Relaxed structures from a DFT study of one Zr atom on free-standing pristine monolayer 1H-MoS2

They can include metastable forms and reference structures, such as a clean host or a free molecule. Learned potentials proposed many of the starting structures, and made any amorphous part.

A slab (Mo27S54Zr, net moment 2 μB), relaxed in r2SCAN+rVV10:
82
Lattice="14.2758 8.2421 0 -14.2758 8.2421 0 0 0 17" pbc="T T F"
S -1.577 0.919 6.211
S 1.581 0.913 6.205
S -6.343 3.663 6.158
S -3.176 3.663 6.167
S -0.003 3.679 6.188
S 3.17 3.661 6.169
S 6.339 3.664 6.159
S -7.936 6.411 6.157
S -4.761 6.408 6.157
S -1.591 6.416 6.159
S 1.587 6.415 6.161
S 4.758 6.407 6.158
S 7.934 6.412 6.158
S 11.105 6.411 6.163
S -9.52 9.157 6.163
S -6.347 9.157 6.154
S -3.175 9.162 6.153
S -0.002 9.158 6.157
S 3.172 9.16 6.153
S 6.345 9.156 6.154
S 9.519 9.157 6.163
S -4.762 11.906 6.153
S -1.587 11.907 6.159
S 1.583 11.906 6.159
S 4.76 11.904 6.153
S -0.002 14.644 6.169
S 3.17 14.65 6.161
Mo 0.009 1.859 7.722
Mo -4.763 4.581 7.721
Mo -1.61 4.595 7.725
Mo 1.601 4.595 7.729
Mo 4.759 4.58 7.723
Mo 7.929 4.579 7.712
Mo -9.516 7.324 7.72
Mo -6.347 7.326 7.711
Mo -3.178 7.335 7.712
Mo -0.002 7.33 7.716
Mo 3.175 7.334 7.713
Mo 6.344 7.326 7.712
Mo 9.515 7.326 7.721
Mo -11.083 10.075 7.737
Mo -7.927 10.073 7.715
Mo -4.761 10.075 7.71
Mo -1.59 10.074 7.712
Mo 1.586 10.073 7.712
Mo 4.759 10.073 7.709
Mo 7.925 10.072 7.714
Mo 11.08 10.081 7.735
Mo -3.179 12.816 7.714
Mo -0.001 12.813 7.725
Mo 3.177 12.814 7.713
Mo 6.344 12.82 7.711
Mo -1.582 15.539 7.729
Mo 1.581 15.537 7.726
S -3.186 3.671 9.287
S -0.003 3.728 9.322
S 3.18 3.669 9.287
S -7.929 6.407 9.27
S -4.764 6.417 9.271
S -1.599 6.432 9.274
S 1.595 6.433 9.276
S 4.761 6.416 9.272
S 7.927 6.408 9.271
S -9.492 9.152 9.282
S -6.342 9.156 9.268
S -3.178 9.164 9.269
S -0.002 9.162 9.27
S 3.175 9.164 9.269
S 6.34 9.156 9.268
S 9.492 9.154 9.282
S -7.927 11.905 9.272
S -4.765 11.902 9.269
S -1.593 11.898 9.273
S 1.591 11.897 9.272
S 4.762 11.9 9.268
S 7.923 11.905 9.271
S -3.185 14.635 9.279
S -0.001 14.632 9.293
S 3.183 14.633 9.277
S -12.602 9.113 9.396
S 12.601 9.117 9.408
Zr 0.009 1.851 10.847

A slab (Mo27S54Zr, net moment 2 μB), relaxed in r2SCAN+rVV10:
82
Lattice="14.2758 8.2421 0 -14.2758 8.2421 0 0 0 17" pbc="T T F"
S -6.356 3.669 6.297
S -3.172 3.664 6.323
S 3.17 3.663 6.325
S 6.354 3.668 6.298
S -7.951 6.42 6.306
S -4.766 6.412 6.293
S -1.586 6.39 6.305
S 1.583 6.389 6.306
S 4.764 6.411 6.293
S 7.949 6.419 6.305
S -0.001 9.146 6.298
S -9.518 9.156 6.325
S -6.342 9.163 6.293
S -3.171 9.152 6.293
S 3.169 9.151 6.293
S 6.339 9.163 6.292
S 9.515 9.156 6.322
S -4.742 11.917 6.305
S -1.589 11.905 6.323
S 1.587 11.905 6.323
S 4.74 11.917 6.305
S -1.582 0.914 6.425
S 1.579 0.913 6.429
S 0 3.611 6.377
S -11.15 6.438 6.378
S 11.148 6.437 6.376
S 0 14.655 6.423
Mo 3.222 1.86 7.905
Mo -7.939 4.583 7.858
Mo -4.774 4.59 7.858
Mo -1.598 4.584 7.886
Mo 1.596 4.584 7.887
Mo 4.772 4.59 7.859
Mo 7.937 4.583 7.858
Mo -9.508 7.333 7.888
Mo -6.348 7.331 7.851
Mo -3.176 7.322 7.851
Mo -0.001 7.318 7.858
Mo 3.174 7.322 7.851
Mo 6.346 7.331 7.851
Mo 9.506 7.334 7.886
Mo -7.915 10.081 7.859
Mo -4.755 10.073 7.852
Mo -1.59 10.055 7.859
Mo 1.587 10.055 7.859
Mo 4.752 10.073 7.851
Mo 7.913 10.08 7.858
Mo 11.05 10.102 7.902
Mo -3.172 12.809 7.886
Mo -0.002 12.761 7.903
Mo 3.17 12.809 7.886
Mo -0.003 1.801 7.968
Mo -1.556 15.584 7.964
Mo 1.554 15.582 7.967
S -6.361 3.671 9.413
S -3.211 3.711 9.44
S 3.208 3.711 9.442
S 6.359 3.672 9.414
S -7.917 6.407 9.423
S -4.768 6.421 9.409
S -1.592 6.424 9.422
S 1.59 6.425 9.423
S 4.766 6.421 9.409
S 7.916 6.408 9.422
S -3.179 9.145 9.409
S -0.001 9.141 9.414
S 3.177 9.145 9.409
S -9.457 9.165 9.443
S -6.332 9.159 9.409
S 6.33 9.159 9.408
S 9.455 9.165 9.441
S -1.611 11.85 9.441
S 1.608 11.849 9.441
S -4.769 11.895 9.423
S 4.767 11.894 9.422
S -0.002 3.693 9.455
S 11.079 6.397 9.453
S 3.195 14.638 9.454
S 0 14.437 9.649
S -1.779 1.03 9.656
S 1.78 1.03 9.665
Zr 0 0.004 10.708

A slab (Mo27S54Zr, net moment 2 μB), relaxed in r2SCAN+rVV10:
82
Lattice="14.2758 8.2421 0 -14.2758 8.2421 0 0 0 17" pbc="T T F"
S -3.178 3.65 6.013
S -0.007 3.652 6.005
S 3.177 3.652 6.006
S -7.93 6.389 6.013
S -4.762 6.392 6.014
S -1.594 6.394 6.011
S 1.584 6.404 6.008
S 4.763 6.391 6.016
S 7.931 6.393 6.017
S -12.692 9.126 6.001
S -9.497 9.13 5.992
S -6.344 9.141 6.015
S -3.175 9.141 6.014
S -0.003 9.14 6.015
S 3.172 9.138 6.017
S 6.343 9.139 6.016
S 9.514 9.14 6.017
S 12.669 9.132 5.997
S -7.93 11.894 6.016
S -4.759 11.888 6.015
S -1.589 11.886 6.015
S 1.584 11.885 6.015
S 4.758 11.884 6.015
S 7.928 11.886 6.014
S -3.176 14.633 6.016
S -0.008 14.627 6.011
S 3.177 14.627 6.01
Mo -0.03 1.8 7.537
Mo -11.073 10.039 7.532
Mo -4.764 4.56 7.571
Mo -1.598 4.567 7.563
Mo 1.584 4.574 7.555
Mo 4.766 4.565 7.57
Mo -9.513 7.311 7.569
Mo -6.346 7.307 7.57
Mo -3.176 7.31 7.571
Mo -0.006 7.308 7.57
Mo 3.174 7.306 7.572
Mo 6.346 7.309 7.574
Mo 9.516 7.308 7.573
Mo -7.933 10.054 7.569
Mo -4.759 10.056 7.572
Mo -1.589 10.055 7.571
Mo 1.584 10.055 7.572
Mo 4.758 10.054 7.572
Mo 7.928 10.056 7.573
Mo 11.102 10.056 7.571
Mo -6.342 12.803 7.574
Mo -3.174 12.802 7.572
Mo -0.003 12.8 7.571
Mo 3.173 12.799 7.571
Mo 6.344 12.801 7.571
Mo 1.585 15.528 7.565
Mo -1.592 15.553 7.571
S -3.179 3.648 9.128
S 0.029 3.63 9.144
S 3.141 3.627 9.134
S -7.932 6.391 9.126
S -4.762 6.393 9.127
S -1.596 6.395 9.128
S 1.583 6.399 9.13
S 4.764 6.395 9.131
S 7.932 6.393 9.13
S -12.689 9.147 9.12
S -9.516 9.139 9.131
S -6.346 9.139 9.126
S -3.175 9.141 9.128
S -0.003 9.138 9.127
S 3.171 9.138 9.127
S 6.344 9.141 9.13
S 9.516 9.14 9.128
S 12.687 9.14 9.133
S -7.927 11.887 9.13
S -4.758 11.886 9.13
S -1.589 11.885 9.128
S 1.585 11.885 9.128
S 4.758 11.885 9.128
S 7.928 11.887 9.129
S -3.173 14.634 9.128
S -0.004 14.629 9.127
S 3.176 14.629 9.126
Zr 1.611 2.472 11.008

A slab (Mo27S54Zr, net moment 2 μB), relaxed in r2SCAN+rVV10:
82
Lattice="14.2758 8.2421 0 -14.2758 8.2421 0 0 0 17" pbc="T T F"
S 1.555 6.702 6.83
S -9.291 9.004 6.83
S 12.315 8.955 6.761
S 3.173 3.678 6.935
S -7.879 6.335 6.932
S -4.749 6.385 6.941
S -1.611 6.443 6.948
S 4.712 6.426 6.948
S 7.846 6.374 6.94
S -6.284 9.109 6.933
S 6.268 9.148 6.932
S 9.354 9.103 6.929
S -3.178 9.161 6.934
S -0.05 9.26 6.932
S 3.149 9.254 6.933
S -7.952 11.877 6.948
S -4.817 11.863 6.932
S -1.64 11.926 6.938
S 1.557 11.946 6.941
S 4.747 11.918 6.934
S 7.91 11.868 6.938
S -3.313 14.558 6.929
S 3.177 14.634 6.948
S -3.224 3.63 6.954
S 0.002 3.782 6.957
S -12.596 9.12 6.957
S -0.066 14.644 6.955
Zr -0.528 1.539 8.5
Mo 1.584 2.759 8.5
Mo -4.785 4.552 8.5
Mo -1.669 4.611 8.5
Mo 4.765 4.596 8.5
Mo 1.564 5.122 8.5
Mo -9.43 7.252 8.5
Mo -6.319 7.283 8.5
Mo -3.183 7.342 8.5
Mo 6.279 7.325 8.5
Mo 9.408 7.276 8.5
Mo 3.144 7.448 8.5
Mo -0.031 7.458 8.5
Mo -10.655 9.802 8.5
Mo -7.851 10.008 8.5
Mo -4.754 10.047 8.5
Mo 7.833 10.037 8.5
Mo 10.894 10.013 8.5
Mo -1.629 10.117 8.5
Mo 1.55 10.137 8.5
Mo 4.726 10.111 8.5
Mo -6.39 12.783 8.5
Mo -3.264 12.774 8.5
Mo -0.047 12.831 8.5
Mo 3.17 12.823 8.5
Mo 6.35 12.782 8.5
Mo -1.756 15.437 8.5
Mo 1.562 15.5 8.5
S -3.224 3.63 10.046
S 0.002 3.783 10.044
S -12.595 9.12 10.044
S -0.066 14.644 10.046
S 3.173 3.678 10.066
S -7.879 6.335 10.068
S -4.749 6.385 10.059
S -1.611 6.443 10.052
S 4.712 6.426 10.052
S 7.846 6.374 10.061
S -6.284 9.109 10.067
S 6.268 9.148 10.068
S 9.354 9.103 10.071
S -3.178 9.161 10.066
S -0.05 9.26 10.068
S 3.149 9.254 10.067
S -7.952 11.877 10.052
S -4.817 11.863 10.068
S -1.64 11.926 10.062
S 1.557 11.946 10.059
S 4.747 11.918 10.067
S 7.91 11.868 10.062
S -3.313 14.558 10.071
S 3.177 14.634 10.052
S 1.555 6.702 10.17
S -9.291 9.004 10.171
S 12.316 8.955 10.239

A slab (Mo27S54Zr, net moment 2 μB), relaxed in r2SCAN+rVV10:
82
Lattice="14.2758 8.2421 0 -14.2758 8.2421 0 0 0 17" pbc="T T F"
S -1.571 0.934 5.645
S -6.334 3.675 5.741
S -3.161 3.696 5.706
S 0.019 3.696 5.706
S 3.192 3.675 5.742
S -11.078 6.408 5.728
S -7.912 6.418 5.748
S -4.75 6.415 5.75
S -1.571 6.421 5.741
S 1.608 6.415 5.75
S 4.77 6.418 5.748
S 7.936 6.408 5.728
S -12.625 9.148 5.671
S 9.483 9.148 5.671
S -9.49 9.166 5.743
S 6.348 9.166 5.742
S -7.915 11.909 5.747
S -4.737 11.917 5.742
S -1.571 11.918 5.741
S 1.595 11.917 5.742
S 4.773 11.909 5.747
S -3.132 14.672 5.705
S -0.01 14.672 5.705
S -6.325 9.168 5.754
S -3.157 9.167 5.751
S 0.015 9.167 5.751
S 3.183 9.168 5.754
Mo 0.05 1.789 7.17
Mo 12.705 7.42 7.243
Mo 11.084 10.031 7.171
Mo -7.918 4.585 7.303
Mo -4.754 4.576 7.298
Mo -1.571 4.574 7.27
Mo 1.613 4.576 7.298
Mo 4.776 4.585 7.303
Mo 7.95 4.589 7.296
Mo -12.683 7.344 7.258
Mo -9.504 7.335 7.296
Mo -6.329 7.335 7.309
Mo -3.157 7.329 7.304
Mo 0.016 7.329 7.304
Mo 3.187 7.335 7.309
Mo 6.362 7.335 7.296
Mo 9.541 7.344 7.258
Mo -11.092 10.075 7.286
Mo -7.915 10.081 7.307
Mo -4.739 10.089 7.307
Mo -1.571 10.088 7.304
Mo 1.597 10.089 7.307
Mo 4.773 10.081 7.307
Mo 7.949 10.075 7.286
Mo 3.184 12.831 7.296
Mo -3.148 12.853 7.286
Mo 0.006 12.853 7.286
S 1.539 0.903 8.825
S -3.145 3.607 8.834
S 0.003 3.608 8.834
S -11.109 6.427 8.837
S -1.571 6.397 8.845
S 7.967 6.427 8.837
S 11.15 6.496 8.816
S 9.595 9.145 8.825
S -0.016 14.738 8.816
S -6.335 3.658 8.852
S 3.193 3.658 8.852
S 6.367 3.674 8.859
S -7.923 6.419 8.859
S -4.744 6.409 8.858
S 1.602 6.409 8.858
S 4.781 6.419 8.859
S -9.515 9.164 8.856
S -6.326 9.171 8.864
S -3.155 9.167 8.861
S 0.012 9.167 8.861
S 3.184 9.171 8.864
S 6.373 9.164 8.855
S -4.729 11.937 8.854
S -1.571 11.938 8.851
S 1.587 11.937 8.854
S 4.767 11.916 8.859
Zr -1.57 1.62 9.583
S 12.701 8.512 11.355
